Relaxed structures from a DFT study of an O vacancy holding one H in amorphous In-Ga-Zn oxide (In:Ga:Zn = 1:3:2)

They can include metastable forms and reference structures, such as a clean host or a free molecule. Learned potentials proposed many of the starting structures, and made any amorphous part.

A periodic cell (Ga36HIn12O95Zn24, charge +1), relaxed in HSE06:
168
Lattice="12.8947 0 0 0 12.8947 0 0 0 12.8947" pbc="T T T"
O 11.641 0.166 0.128
O 6.618 10.021 0.139
O 9.322 10.675 0.075
O 9.656 2.861 0.307
Ga 10.585 4.463 0.274
O 11.159 8.41 0.291
O 6.28 6.868 0.495
O 6.326 12.71 0.549
O 3.273 7.393 0.615
Zn 3.454 3.166 0.745
O 7.048 2.92 0.858
Ga 0.689 4.913 0.856
O 12.177 3.74 0.968
In 5.112 8.506 1.008
O 4.116 10.351 1.114
O 0.879 9.713 1.187
Zn 2.312 11.166 1.157
Ga 7.651 11.421 1.293
O 8.953 0.014 1.542
Ga 6.176 1.363 1.47
In 6.788 5.022 1.497
O 0.305 6.589 1.525
Ga 10.062 9.627 1.503
O 10.268 5.734 1.579
O 2.218 4.375 1.668
Ga 11.487 7.111 1.654
Zn 1.798 7.938 1.677
Ga 10.742 12.567 1.672
O 0.863 1.538 1.933
O 4.506 1.985 2.034
Zn 8.851 1.965 2.067
O 11.28 10.879 2.108
O 8.435 9.824 2.339
O 5.113 4.647 2.748
Zn 4.635 11.388 2.809
O 2.885 12.213 2.788
Zn 2.445 1.173 2.949
In 12.174 2.565 2.852
O 11.062 8.377 2.884
O 6.516 11.401 2.941
O 4.958 7.815 3.033
O 7.162 1.481 3.06
O 11.218 0.646 3.166
Ga 9.646 5.052 3.238
O 7.892 5.533 3.186
In 12.759 9.88 3.2
O 9.983 3.209 3.327
Ga 1.941 4.34 3.463
O 1.467 8.563 3.527
Ga 4.704 3.019 3.588
Ga 4.54 6.146 3.638
O 0.133 4.325 3.714
O 2.865 2.864 4.016
O 2.729 5.908 4.014
Ga 7.657 10.288 3.963
O 0.661 11.6 4.122
O 10.784 5.91 4.399
Ga 12.377 0.068 4.491
Ga 7.386 0.416 4.506
O 8.55 11.851 4.542
Zn 4.604 8.888 4.581
O 0.096 1.743 4.724
O 4.032 10.714 4.661
Ga 1.827 7.359 4.824
Ga 2.412 11.615 4.841
In 10.769 7.902 4.974
O 5.484 2.534 5.119
Zn 7.333 6.066 5.057
O 11.719 9.73 5.14
O 9.058 9.219 5.163
Zn 9.471 2.935 5.348
Ga 12.284 4.994 5.285
O 5.346 5.885 5.301
O 6.478 9.519 5.344
O 2.712 0.421 5.524
O 0.372 6.647 5.67
In 10.007 11.04 5.709
O 8.149 1.571 5.832
O 8.297 4.551 5.837
O 3.368 7.875 5.767
O 6.098 12.684 5.759
Ga 7.771 8.253 6.144
O 11.662 12.257 6.075
In 1.424 2.135 6.211
Zn 6.876 3.278 6.221
O 10.887 3.995 6.25
Zn 5.31 10.957 6.194
In 4.442 1.198 6.369
O 1.803 10.625 6.448
Zn 12.832 10.513 6.496
O 0.484 4.101 6.616
Ga 4.256 6.512 6.634
Zn 9.632 5.505 6.921
O 10.694 7.185 6.943
O 3.166 2.69 7.067
Zn 1.126 5.77 7.411
In 7.37 0.203 7.479
O 9.193 11.755 7.496
O 3.09 5.543 7.607
O 0.035 1.647 7.73
Ga 11.839 3.18 7.674
Zn 11.262 0.269 7.755
O 4.306 10.81 7.847
H 6.039 7.768 7.924
O 6.327 3.791 7.988
O 8.202 8.778 8.021
Ga 2.621 10.112 7.995
O 5.422 1.013 8.132
O 10.375 1.947 8.102
O 5.427 7.035 8.082
O 12.296 9.612 8.183
Ga 11.817 7.797 8.28
Ga 3.164 3.895 8.397
O 6.801 11.371 8.643
O 2.883 8.439 8.686
Ga 8.419 10.548 8.665
Zn 6.907 5.366 8.769
O 8.766 5.905 8.779
O 0.351 6.797 8.787
O 7.724 1.426 9.054
O 11.692 4.332 9.092
Ga 6.107 2.368 9.189
Ga 8.924 7.693 9.37
Ga 5.266 10.772 9.432
O 11.972 12.354 9.38
O 1.737 3.624 9.503
Zn 0.312 1.045 9.588
Ga 9.367 1.837 9.607
Ga 4.375 7.815 9.612
Ga 12.757 10.721 9.599
O 1.721 10.767 9.562
O 4.343 3.307 9.739
O 10.701 7.694 9.751
O 2.156 0.628 9.866
Zn 10.079 4.922 9.954
Zn 1.606 7.634 9.997
O 5.538 9.081 10.091
O 9.11 10.391 10.302
O 6.101 5.792 10.505
Zn 2.79 2.283 10.584
O 9.2 3.36 10.624
In 0.154 4.206 10.65
O 3.318 6.715 10.607
Ga 2.575 12.006 10.741
O 4.38 11.602 10.844
O 9.76 0.673 10.958
O 6.476 2.922 11.033
Ga 5.216 4.268 11.072
O 8.197 7.79 11.065
O 12.651 2.161 11.243
O 12.104 10.518 11.322
Zn 11.571 7.248 11.405
In 10.386 11.697 11.401
O 0.453 8.04 11.489
O 11.22 5.318 11.645
Ga 7.18 6.517 11.832
Zn 8.034 9.62 11.777
Zn 10.89 1.747 12.094
Ga 8.014 3.257 12.092
O 1.358 5.219 12.065
Ga 3.062 6.044 12.29
O 2.591 2.036 12.425
O 1.779 12.047 12.408
O 4.287 4.646 12.566
O 8.065 5.076 12.613
Ga 12.787 9.39 12.576
Zn 5.19 11.348 12.591
In 0.829 1.01 12.835

A periodic cell (Ga36HIn12O95Zn24, charge +1), relaxed in r2SCAN:
168
Lattice="12.8947 0 0 0 12.8947 0 0 0 12.8947" pbc="T T T"
O 11.627 0.152 0.114
O 9.32 10.672 0.098
Ga 10.574 4.456 0.24
O 6.63 10.018 0.189
O 9.645 2.844 0.318
O 11.192 8.391 0.276
O 6.315 6.874 0.513
O 6.319 12.68 0.558
Zn 3.46 3.159 0.7
O 3.292 7.372 0.673
O 7.022 2.906 0.82
Ga 0.686 4.9 0.821
O 12.175 3.718 0.917
In 5.133 8.503 1.048
O 0.901 9.705 1.198
O 4.128 10.348 1.159
Zn 2.319 11.16 1.172
Ga 7.66 11.407 1.314
Ga 6.165 1.346 1.452
In 6.75 4.999 1.49
O 0.318 6.573 1.517
Ga 10.061 9.602 1.507
O 8.936 0.016 1.57
O 2.216 4.347 1.629
O 10.264 5.721 1.557
Ga 11.493 7.094 1.648
Zn 1.809 7.925 1.708
Ga 10.731 12.554 1.668
O 0.869 1.517 1.904
O 4.485 1.967 2.004
Zn 8.837 1.958 2.069
O 11.272 10.869 2.116
O 8.425 9.809 2.359
O 5.055 4.649 2.717
In 12.162 2.544 2.814
Zn 4.663 11.402 2.835
O 2.9 12.209 2.792
Zn 2.437 1.164 2.94
O 11.043 8.359 2.88
O 6.547 11.455 3.015
O 7.119 1.503 3.067
O 5.006 7.8 3.092
O 11.2 0.634 3.164
Ga 9.623 5.036 3.212
O 7.868 5.521 3.177
In 12.754 9.867 3.204
O 9.972 3.189 3.296
Ga 1.927 4.32 3.427
Ga 4.696 3.003 3.548
O 1.456 8.546 3.538
O 0.115 4.317 3.668
Ga 4.502 6.144 3.652
O 2.851 2.847 3.998
O 2.695 5.902 3.971
Ga 7.679 10.246 4.005
O 0.662 11.599 4.115
Ga 7.372 0.338 4.448
O 10.767 5.883 4.373
Ga 12.362 0.057 4.494
Zn 4.617 8.896 4.616
O 8.573 11.817 4.574
O 0.086 1.737 4.701
O 4.047 10.728 4.681
Ga 1.793 7.317 4.828
Ga 2.419 11.628 4.828
In 10.763 7.866 4.99
Zn 7.376 6.078 5.062
O 5.437 2.713 5.155
Ga 12.251 4.958 5.247
O 9.031 9.173 5.2
O 11.728 9.697 5.157
Zn 9.488 2.89 5.295
O 5.362 5.811 5.3
O 6.465 9.526 5.385
O 2.729 0.443 5.494
H 5.123 4.924 5.618
O 0.311 6.632 5.655
O 3.329 7.906 5.721
O 8.146 1.545 5.784
O 8.328 4.542 5.795
In 10.017 10.987 5.753
O 6.076 12.707 5.751
O 11.67 12.235 6.086
In 1.425 2.118 6.194
Zn 6.98 3.207 6.223
O 10.867 3.944 6.216
Ga 7.695 8.226 6.223
Zn 5.312 10.972 6.232
In 4.453 1.254 6.351
Zn 12.844 10.51 6.495
O 1.808 10.682 6.458
O 0.448 4.063 6.581
Zn 9.628 5.461 6.939
O 10.711 7.122 6.962
O 3.154 2.718 7.072
Ga 3.779 7.159 7.326
Zn 0.97 5.707 7.436
In 7.367 0.211 7.482
O 2.925 5.572 7.544
O 9.231 11.796 7.536
Ga 11.817 3.135 7.646
O 0.029 1.609 7.716
Zn 11.221 0.213 7.776
O 6.37 3.851 7.929
O 4.328 10.773 7.889
O 8.291 8.805 8.015
Ga 2.626 10.115 7.985
O 5.431 1.073 8.125
O 10.365 1.914 8.088
O 5.416 7.051 8.158
O 12.295 9.596 8.177
Ga 11.825 7.777 8.292
Ga 3.122 3.965 8.367
Zn 6.738 5.606 8.47
O 2.92 8.366 8.502
O 6.801 11.351 8.632
Ga 8.444 10.563 8.682
O 8.689 5.906 8.76
O 0.373 6.801 8.845
O 7.725 1.468 9.046
O 11.661 4.348 9.027
Ga 6.13 2.46 9.144
Ga 8.93 7.681 9.361
O 11.983 12.327 9.399
O 1.705 3.596 9.475
Ga 5.295 10.7 9.472
Zn 0.315 1.036 9.571
Ga 9.379 1.834 9.609
O 1.754 10.678 9.59
Ga 12.774 10.686 9.607
O 4.338 3.405 9.698
O 2.161 0.596 9.845
O 10.709 7.644 9.76
Zn 10.042 4.942 9.903
Ga 4.924 7.527 9.909
Zn 1.729 7.661 9.965
O 5.63 9.116 10.342
O 9.114 10.403 10.328
Zn 2.804 2.28 10.521
O 6.064 5.973 10.523
O 9.263 3.355 10.646
In 0.123 4.22 10.616
O 3.396 6.796 10.647
Ga 2.595 11.982 10.74
O 4.399 11.592 10.852
O 9.737 0.668 10.968
O 6.498 3.044 10.972
Ga 5.213 4.356 11.035
O 8.25 7.812 11.082
O 12.638 2.151 11.212
O 12.122 10.488 11.329
Zn 11.647 7.234 11.384
In 10.416 11.697 11.418
O 0.528 8.04 11.46
O 11.227 5.312 11.61
Zn 8.005 9.645 11.772
Ga 7.27 6.54 11.877
O 1.371 5.228 12.033
Zn 10.886 1.755 12.084
Ga 8.025 3.251 12.075
Ga 3.056 6.061 12.308
O 2.615 2.028 12.368
O 1.79 12.021 12.407
O 4.312 4.67 12.566
O 8.096 5.067 12.611
Ga 12.83 9.365 12.575
Zn 5.186 11.314 12.598
In 0.838 1.003 12.796

A periodic cell (Ga36HIn12O95Zn24, charge +1), relaxed in HSE06:
168
Lattice="12.8947 0 0 0 12.8947 0 0 0 12.8947" pbc="T T T"
O 11.628 0.145 0.126
O 9.324 10.665 0.108
Ga 10.608 4.448 0.248
O 6.63 10.009 0.198
O 9.663 2.857 0.304
O 11.188 8.401 0.28
O 6.304 6.878 0.518
O 6.336 12.681 0.559
Zn 3.464 3.157 0.696
O 3.288 7.375 0.663
O 7.062 2.901 0.834
Ga 0.694 4.904 0.822
O 12.193 3.72 0.937
In 5.122 8.503 1.048
O 0.886 9.708 1.194
O 4.124 10.345 1.15
Zn 2.316 11.159 1.171
Ga 7.656 11.402 1.326
Ga 6.188 1.344 1.453
In 6.773 5.008 1.489
O 10.278 5.719 1.55
O 0.307 6.572 1.506
Ga 10.065 9.61 1.523
O 8.945 0.011 1.575
O 2.215 4.344 1.63
Ga 11.49 7.103 1.64
Zn 1.793 7.928 1.69
Ga 10.736 12.554 1.678
O 0.864 1.515 1.896
O 4.52 1.98 1.986
Zn 8.84 1.964 2.058
O 11.275 10.871 2.132
O 8.434 9.815 2.37
O 5.082 4.653 2.705
In 12.181 2.538 2.821
Zn 4.646 11.385 2.838
O 2.888 12.21 2.805
O 11.038 8.358 2.876
Zn 2.406 1.157 2.97
O 6.533 11.426 3
O 7.129 1.488 3.074
O 4.99 7.805 3.081
O 11.217 0.64 3.166
Ga 9.646 5.04 3.205
O 7.896 5.527 3.156
In 12.752 9.862 3.211
O 9.984 3.195 3.295
Ga 1.934 4.311 3.425
Ga 4.712 3.006 3.529
O 1.431 8.527 3.532
Ga 4.502 6.143 3.627
O 0.126 4.295 3.687
O 2.876 2.847 3.975
O 2.702 5.895 3.954
Ga 7.667 10.255 4.004
O 0.661 11.581 4.131
O 10.776 5.895 4.37
Ga 12.368 0.046 4.492
Ga 7.382 0.36 4.477
Zn 4.621 8.884 4.628
O 8.559 11.822 4.576
O 0.143 1.706 4.682
O 4.036 10.716 4.686
Ga 1.796 7.303 4.812
Ga 2.42 11.628 4.845
Zn 7.378 6.075 5.037
In 10.736 7.879 4.98
O 5.44 2.714 5.143
O 9.026 9.187 5.206
O 11.709 9.698 5.151
Zn 9.483 2.91 5.294
Ga 12.257 4.961 5.252
O 5.368 5.812 5.267
O 6.464 9.526 5.385
O 2.737 0.44 5.517
H 5.126 4.932 5.587
O 0.336 6.606 5.655
O 3.325 7.884 5.716
In 10.001 10.998 5.749
O 8.147 1.553 5.804
O 8.324 4.546 5.786
O 6.077 12.716 5.759
O 11.65 12.238 6.072
In 1.413 2.108 6.219
Zn 6.977 3.212 6.231
O 10.866 3.961 6.225
Ga 7.698 8.239 6.234
Zn 5.305 10.98 6.226
In 4.452 1.276 6.343
Zn 12.834 10.506 6.488
O 1.799 10.688 6.47
O 0.437 4.05 6.591
Zn 9.619 5.48 6.929
O 10.713 7.141 6.946
O 3.144 2.725 7.06
Ga 3.761 7.156 7.33
Zn 0.97 5.707 7.434
In 7.352 0.206 7.495
O 9.204 11.783 7.524
O 2.921 5.567 7.566
O 0.021 1.616 7.718
Ga 11.812 3.144 7.654
Zn 11.235 0.225 7.769
O 6.401 3.849 7.948
O 4.324 10.774 7.89
O 8.289 8.809 8.029
Ga 2.623 10.124 7.99
O 5.436 1.098 8.105
O 10.366 1.918 8.099
O 5.398 7.042 8.156
O 12.293 9.605 8.179
Ga 11.815 7.793 8.285
Ga 3.116 3.955 8.371
Zn 6.739 5.612 8.476
O 2.915 8.373 8.493
O 6.792 11.353 8.641
Ga 8.433 10.567 8.69
O 8.699 5.908 8.764
O 0.362 6.821 8.825
O 7.718 1.441 9.065
Ga 6.143 2.461 9.15
O 11.678 4.334 9.052
Ga 8.928 7.678 9.366
O 12.006 12.33 9.373
O 1.712 3.584 9.488
Ga 5.286 10.701 9.472
Zn 0.327 1.025 9.57
Ga 9.373 1.819 9.61
O 1.751 10.678 9.595
Ga 12.771 10.692 9.606
O 4.344 3.404 9.69
O 2.172 0.588 9.847
O 10.704 7.659 9.754
Zn 10.049 4.921 9.91
Ga 4.906 7.529 9.898
Zn 1.716 7.665 9.957
O 5.607 9.114 10.329
O 9.098 10.425 10.337
Zn 2.82 2.266 10.524
O 6.048 5.978 10.524
O 9.246 3.341 10.638
In 0.135 4.189 10.63
O 3.383 6.811 10.646
Ga 2.595 11.978 10.745
O 4.397 11.589 10.855
O 9.766 0.652 10.954
O 6.493 3.045 10.981
Ga 5.212 4.356 11.026
O 8.235 7.807 11.079
O 12.651 2.14 11.228
O 12.115 10.504 11.327
Zn 11.652 7.224 11.369
In 10.402 11.686 11.438
O 0.514 8.057 11.456
O 11.239 5.301 11.615
Zn 8.011 9.638 11.784
Ga 7.244 6.55 11.877
O 1.364 5.23 12.032
Zn 10.89 1.736 12.088
Ga 8.027 3.262 12.075
Ga 3.053 6.065 12.298
O 2.609 2.029 12.369
O 1.793 12.033 12.409
O 4.295 4.671 12.541
O 8.06 5.073 12.604
Ga 12.812 9.373 12.572
Zn 5.198 11.316 12.602
In 0.846 1.003 12.8

A periodic cell (Ga36HIn12O95Zn24, charge +1), relaxed in r2SCAN:
168
Lattice="12.8947 0 0 0 12.8947 0 0 0 12.8947" pbc="T T T"
O 11.619 0.189 0.114
O 6.659 10.062 0.11
O 9.368 10.716 0.103
O 9.662 2.864 0.334
Ga 10.645 4.438 0.255
O 11.235 8.393 0.296
O 6.284 6.902 0.464
O 3.245 7.44 0.485
O 6.341 12.723 0.553
Zn 3.486 3.18 0.726
O 7.038 2.89 0.838
Ga 0.746 4.901 0.834
O 12.236 3.707 0.942
In 5.084 8.536 0.896
O 4.125 10.39 1.101
O 0.933 9.702 1.205
Zn 2.317 11.182 1.167
Ga 7.682 11.418 1.259
In 6.67 4.987 1.373
Ga 6.167 1.355 1.493
O 0.369 6.574 1.527
Ga 10.123 9.601 1.47
O 8.953 0.013 1.58
O 10.319 5.722 1.552
O 2.255 4.354 1.689
Ga 11.548 7.096 1.676
Zn 1.876 7.932 1.701
Ga 10.744 12.553 1.673
O 0.887 1.499 1.946
O 4.49 1.988 2.06
Zn 8.838 1.961 2.067
O 11.314 10.871 2.106
O 8.489 9.722 2.292
In 12.174 2.53 2.842
O 5.109 4.659 2.793
Zn 4.67 11.375 2.806
O 2.914 12.183 2.828
O 4.681 7.838 2.883
O 11.092 8.35 2.916
O 6.545 11.338 2.904
Zn 2.479 1.154 2.95
O 7.884 5.395 3.046
O 7.156 1.452 3.086
O 11.215 0.611 3.185
Ga 9.666 5.023 3.176
In 12.774 9.86 3.212
O 9.998 3.178 3.312
Ga 1.901 4.308 3.475
O 1.492 8.56 3.537
Ga 4.686 3.02 3.624
Ga 4.423 6.187 3.574
O 0.088 4.321 3.693
Ga 7.647 10.123 3.858
O 2.657 5.88 4.041
O 2.842 2.844 4.058
O 0.677 11.58 4.16
O 10.723 5.891 4.399
Ga 12.383 0.048 4.515
Ga 7.417 0.344 4.507
Zn 4.534 8.857 4.508
O 8.489 11.705 4.567
O 0.081 1.736 4.737
Zn 7.029 5.457 4.744
O 4.095 10.722 4.711
Ga 1.793 7.352 4.854
O 6.491 9.003 4.895
Ga 2.441 11.614 4.856
In 10.757 7.878 5.031
O 5.521 2.617 5.154
O 5.327 6.051 5.213
O 11.699 9.723 5.164
Zn 9.516 2.888 5.31
Ga 12.245 4.992 5.271
O 9.002 9.145 5.378
O 2.753 0.427 5.513
O 0.293 6.67 5.658
O 8.204 1.536 5.799
O 8.294 4.57 5.824
O 3.33 7.902 5.755
In 9.999 11.015 5.757
O 6.1 12.7 5.783
O 11.666 12.233 6.104
In 1.461 2.141 6.188
O 10.869 3.964 6.238
Zn 7.001 3.131 6.344
Zn 5.242 11 6.251
In 4.473 1.236 6.384
Ga 7.484 9.04 6.479
Zn 12.87 10.476 6.499
O 1.844 10.637 6.481
O 0.478 4.102 6.582
Ga 4.309 6.625 6.685
Zn 9.64 5.454 6.965
O 10.707 7.115 6.981
H 6.72 10.381 6.982
O 3.183 2.69 7.099
Zn 1.13 5.758 7.385
O 3.079 5.548 7.495
O 9.147 11.753 7.549
In 7.329 0.138 7.574
O 0.081 1.635 7.726
Ga 11.873 3.171 7.657
Zn 11.32 0.263 7.769
O 6.277 3.874 7.942
O 5.549 7.085 7.965
Ga 2.685 10.119 8.031
O 4.345 10.913 7.958
O 10.439 1.934 8.098
O 5.431 1.035 8.178
O 8.282 8.837 8.167
O 12.29 9.583 8.185
Ga 11.854 7.748 8.294
Ga 3.192 3.959 8.378
Zn 6.752 5.592 8.573
O 3.005 8.435 8.654
O 8.719 5.894 8.756
O 0.426 6.791 8.79
O 7.785 1.645 8.866
Ga 8.473 10.616 8.852
O 11.686 4.37 9.038
O 6.911 11.53 9.102
Ga 6.12 2.458 9.161
Ga 8.969 7.648 9.41
O 11.977 12.338 9.418
O 1.74 3.635 9.457
Ga 4.575 7.732 9.489
Zn 0.322 1.055 9.591
Ga 9.403 1.855 9.584
O 1.739 10.745 9.582
Ga 12.776 10.688 9.603
Ga 5.308 10.753 9.554
O 4.347 3.359 9.74
O 10.752 7.567 9.77
O 2.157 0.634 9.882
Zn 10.074 4.948 9.927
Zn 1.733 7.646 9.953
O 5.548 9.068 10.224
O 9.322 10.31 10.375
O 6.101 5.875 10.454
O 3.409 6.643 10.491
Zn 2.803 2.308 10.55
In 0.161 4.241 10.606
O 9.303 3.351 10.664
Ga 2.566 12.007 10.764
O 9.706 0.667 10.942
O 4.359 11.622 10.901
O 6.509 2.966 10.995
Ga 5.256 4.335 11.039
O 8.281 7.8 11.113
O 12.632 2.175 11.214
Zn 11.661 7.228 11.421
O 12.187 10.507 11.35
In 10.494 11.737 11.43
O 0.541 8.019 11.454
O 11.267 5.304 11.629
Ga 7.189 6.549 11.797
Zn 8.107 9.634 11.797
Zn 10.862 1.776 12.049
O 1.417 5.193 12.041
Ga 8.038 3.253 12.075
Ga 3.102 6.059 12.198
O 2.596 2.084 12.401
O 1.764 12.068 12.434
O 4.378 4.679 12.597
O 8.029 5.072 12.568
Ga 12.889 9.36 12.569
Zn 5.203 11.388 12.602
In 0.828 1.048 12.818

A periodic cell (Ga36HIn12O95Zn24, charge +1), relaxed in HSE06:
168
Lattice="12.8947 0 0 0 12.8947 0 0 0 12.8947" pbc="T T T"
O 11.626 0.177 0.127
O 6.656 10.051 0.123
O 9.365 10.712 0.116
O 9.674 2.873 0.322
Ga 10.657 4.44 0.261
O 11.224 8.406 0.304
O 6.278 6.895 0.469
O 3.248 7.432 0.487
O 6.355 12.725 0.551
Zn 3.484 3.179 0.719
Ga 0.745 4.905 0.831
O 7.067 2.895 0.851
In 5.078 8.525 0.906
O 12.238 3.716 0.958
O 4.124 10.378 1.099
O 0.914 9.706 1.197
Zn 2.316 11.173 1.165
Ga 7.681 11.418 1.263
In 6.707 4.997 1.385
Ga 6.186 1.356 1.49
O 0.354 6.573 1.516
Ga 10.123 9.608 1.488
O 8.963 0.01 1.583
O 10.327 5.726 1.551
O 2.246 4.348 1.683
Ga 11.541 7.107 1.67
Zn 1.852 7.933 1.677
Ga 10.751 12.553 1.682
O 0.886 1.505 1.936
O 4.519 2.001 2.042
Zn 8.844 1.965 2.061
O 11.31 10.873 2.128
O 8.492 9.724 2.303
In 12.192 2.53 2.845
O 5.142 4.668 2.791
Zn 4.658 11.36 2.806
O 2.906 12.185 2.833
O 4.702 7.835 2.887
O 11.092 8.351 2.917
O 6.538 11.332 2.891
Zn 2.459 1.152 2.967
O 7.912 5.418 3.041
O 7.165 1.442 3.087
O 11.232 0.624 3.181
Ga 9.688 5.032 3.177
In 12.771 9.857 3.217
O 10.008 3.19 3.312
Ga 1.911 4.301 3.467
O 1.469 8.545 3.526
Ga 4.703 3.023 3.603
Ga 4.433 6.185 3.568
O 0.103 4.302 3.71
Ga 7.636 10.138 3.852
O 2.867 2.847 4.033
O 2.669 5.874 4.016
O 0.675 11.569 4.165
O 10.739 5.903 4.4
Ga 12.387 0.041 4.508
Ga 7.425 0.358 4.521
Zn 4.549 8.847 4.519
O 8.482 11.709 4.568
O 0.126 1.711 4.721
Zn 7.042 5.479 4.73
O 4.085 10.712 4.71
Ga 1.8 7.339 4.831
O 6.506 9.017 4.903
Ga 2.44 11.619 4.86
In 10.746 7.889 5.026
O 5.52 2.626 5.144
O 5.331 6.051 5.208
O 11.69 9.725 5.159
Zn 9.512 2.909 5.305
Ga 12.255 4.991 5.276
O 9.013 9.153 5.387
O 2.761 0.427 5.524
O 0.322 6.647 5.653
O 3.333 7.877 5.739
O 8.207 1.545 5.806
O 8.29 4.582 5.816
In 9.99 11.023 5.751
O 6.101 12.712 5.784
O 11.644 12.24 6.086
In 1.448 2.13 6.208
O 10.87 3.978 6.245
Zn 7.001 3.136 6.34
Zn 5.22 11.026 6.251
In 4.472 1.261 6.37
Ga 7.5 9.072 6.48
Zn 12.862 10.476 6.494
O 1.835 10.652 6.485
O 0.468 4.091 6.593
Ga 4.303 6.605 6.678
Zn 9.639 5.466 6.961
O 10.714 7.128 6.967
H 6.724 10.394 6.993
O 3.169 2.69 7.09
Zn 1.131 5.763 7.381
O 3.077 5.529 7.491
O 9.117 11.732 7.533
In 7.314 0.128 7.577
O 0.071 1.643 7.729
Ga 11.866 3.181 7.665
Zn 11.332 0.279 7.757
O 6.336 3.857 7.967
O 5.519 7.058 7.975
Ga 2.671 10.135 8.035
O 4.332 10.915 7.96
O 5.438 1.058 8.148
O 10.434 1.94 8.106
O 8.272 8.836 8.173
O 12.294 9.592 8.186
Ga 11.844 7.765 8.29
Ga 3.182 3.946 8.381
Zn 6.75 5.591 8.591
O 2.983 8.448 8.639
O 8.729 5.897 8.76
O 0.411 6.806 8.773
O 7.778 1.573 8.917
Ga 8.457 10.616 8.854
O 11.698 4.354 9.065
O 6.892 11.521 9.087
Ga 6.139 2.446 9.17
Ga 8.963 7.646 9.413
O 11.996 12.342 9.39
O 1.748 3.628 9.475
Ga 4.544 7.745 9.47
Zn 0.332 1.043 9.593
Ga 9.403 1.838 9.59
O 1.733 10.748 9.59
Ga 12.771 10.697 9.602
Ga 5.293 10.754 9.551
O 4.357 3.353 9.726
O 10.744 7.597 9.765
O 2.165 0.625 9.885
Zn 10.075 4.926 9.934
Zn 1.715 7.65 9.945
O 5.522 9.069 10.204
O 9.293 10.337 10.385
O 6.102 5.854 10.467
O 3.393 6.668 10.492
Zn 2.822 2.292 10.552
In 0.169 4.211 10.621
O 9.281 3.338 10.655
Ga 2.567 12.003 10.77
O 9.746 0.656 10.94
O 4.357 11.617 10.907
O 6.502 2.953 11.01
Ga 5.253 4.321 11.036
O 8.262 7.794 11.107
O 12.647 2.165 11.232
O 12.173 10.523 11.346
Zn 11.662 7.219 11.404
O 0.523 8.038 11.452
In 10.475 11.726 11.453
O 11.269 5.298 11.633
Ga 7.175 6.545 11.8
Zn 8.104 9.624 11.81
O 1.402 5.201 12.037
Zn 10.874 1.76 12.065
Ga 8.037 3.259 12.075
Ga 3.095 6.062 12.187
O 2.595 2.075 12.401
O 1.768 12.073 12.436
O 4.347 4.674 12.566
O 8.021 5.074 12.569
Ga 12.863 9.369 12.566
Zn 5.212 11.383 12.607
In 0.839 1.043 12.822
